Relaxed structures: Pd3AuSn2Sb6

In Pd3AuSn2Sb6, every Au atom was replaced by Ni, Cu, Ag or In. Each began in the structure of Pd3AuSn2Sb6, and the atoms and the lattice relaxed within its symmetry.

Pd3AuSn2Sb6 (R-3), relaxed in PBEsol (GPAW):
{"group": "R-3", "cell": {"a": 9.207, "c": 11.305}, "sites": [["Au", "3b", 0, 0, 0.5], ["Pd", "9d", 0, 0.5, 0.5], ["Sb", "18f", 0.0039, 0.2575, 0.6284], ["Sn", "6c", 0, 0, 0.1276]]}

Pd3AuSn2Sb6 (R-3), relaxed in BEEF-vdW (VASP):
{"group": "R-3", "cell": {"a": 9.467, "c": 11.59}, "sites": [["Au", "3b", 0, 0, 0.5], ["Pd", "9d", 0, 0.5, 0.5], ["Sb", "18f", 0.0026, 0.2564, 0.6288], ["Sn", "6c", 0, 0, 0.1281]]}

Pd3NiSn2Sb6 (R-3), relaxed in PBEsol (GPAW):
{"group": "R-3", "cell": {"a": 9.085, "c": 11.059}, "sites": [["Ni", "3b", 0, 0, 0.5], ["Pd", "9d", 0, 0.5, 0.5], ["Sb", "18f", 0.0038, 0.2428, 0.6216], ["Sn", "6c", 0, 0, 0.1301]]}

Pd3NiSn2Sb6 (R-3), relaxed in BEEF-vdW (VASP):
{"group": "R-3", "cell": {"a": 9.331, "c": 11.32}, "sites": [["Ni", "3b", 0, 0, 0.5], ["Pd", "9d", 0, 0.5, 0.5], ["Sb", "18f", 0.0024, 0.241, 0.6224], ["Sn", "6c", 0, 0, 0.1314]]}

Pd3CuSn2Sb6 (R-3), relaxed in PBEsol (GPAW):
{"group": "R-3", "cell": {"a": 9.142, "c": 11.144}, "sites": [["Cu", "3b", 0, 0, 0.5], ["Pd", "9d", 0, 0.5, 0.5], ["Sb", "18f", 0.0047, 0.2501, 0.6235], ["Sn", "6c", 0, 0, 0.129]]}

Pd3CuSn2Sb6 (R-3), relaxed in BEEF-vdW (VASP):
{"group": "R-3", "cell": {"a": 9.4, "c": 11.421}, "sites": [["Cu", "3b", 0, 0, 0.5], ["Pd", "9d", 0, 0.5, 0.5], ["Sb", "18f", 0.003, 0.2487, 0.6244], ["Sn", "6c", 0, 0, 0.13]]}

Pd3AgSn2Sb6 (R-3), relaxed in PBEsol (GPAW):
{"group": "R-3", "cell": {"a": 9.241, "c": 11.259}, "sites": [["Ag", "3b", 0, 0, 0.5], ["Pd", "9d", 0, 0.5, 0.5], ["Sb", "18f", 0.0037, 0.2581, 0.6279], ["Sn", "6c", 0, 0, 0.1287]]}

Pd3AgSn2Sb6 (R-3), relaxed in BEEF-vdW (VASP):
{"group": "R-3", "cell": {"a": 9.525, "c": 11.534}, "sites": [["Ag", "3b", 0, 0, 0.5], ["Pd", "9d", 0, 0.5, 0.5], ["Sb", "18f", 0.0019, 0.2577, 0.6288], ["Sn", "6c", 0, 0, 0.1296]]}

Pd3InSn2Sb6 (R-3), relaxed in PBEsol (GPAW):
{"group": "R-3", "cell": {"a": 9.299, "c": 11.561}, "sites": [["In", "3b", 0, 0, 0.5], ["Pd", "9d", 0, 0.5, 0.5], ["Sb", "18f", 0.0045, 0.2705, 0.6355], ["Sn", "6c", 0, 0, 0.1266]]}

Pd3InSn2Sb6 (R-3), relaxed in BEEF-vdW (VASP):
{"group": "R-3", "cell": {"a": 9.56, "c": 11.886}, "sites": [["In", "3b", 0, 0, 0.5], ["Pd", "9d", 0, 0.5, 0.5], ["Sb", "18f", 0.0032, 0.2696, 0.6363], ["Sn", "6c", 0, 0, 0.1267]]}

Pd3NiSn2Sb6 (R-3), held on the lattice of Pd3AuSn2Sb6, relaxed in r2SCAN (VASP):
{"group": "R-3", "cell": {"a": 9.305, "c": 11.386}, "sites": [["Ni", "3b", 0, 0, 0.5], ["Pd", "9d", 0, 0.5, 0.5], ["Sb", "18f", 0.0019, 0.2413, 0.6235], ["Sn", "6c", 0, 0, 0.1287]]}

Pd3NiSn2Sb6 (R-3), held on the lattice of Pd3AuSn2Sb6, relaxed in PBEsol (GPAW):
{"group": "R-3", "cell": {"a": 9.207, "c": 11.305}, "sites": [["Ni", "3b", 0, 0, 0.5], ["Pd", "9d", 0, 0.5, 0.5], ["Sb", "18f", 0.0037, 0.2422, 0.6227], ["Sn", "6c", 0, 0, 0.1296]]}

Pd3NiSn2Sb6 (R-3), held on the lattice of Pd3AuSn2Sb6, relaxed in BEEF-vdW (VASP):
{"group": "R-3", "cell": {"a": 9.467, "c": 11.59}, "sites": [["Ni", "3b", 0, 0, 0.5], ["Pd", "9d", 0, 0.5, 0.5], ["Sb", "18f", 0.002, 0.2398, 0.6238], ["Sn", "6c", 0, 0, 0.1312]]}
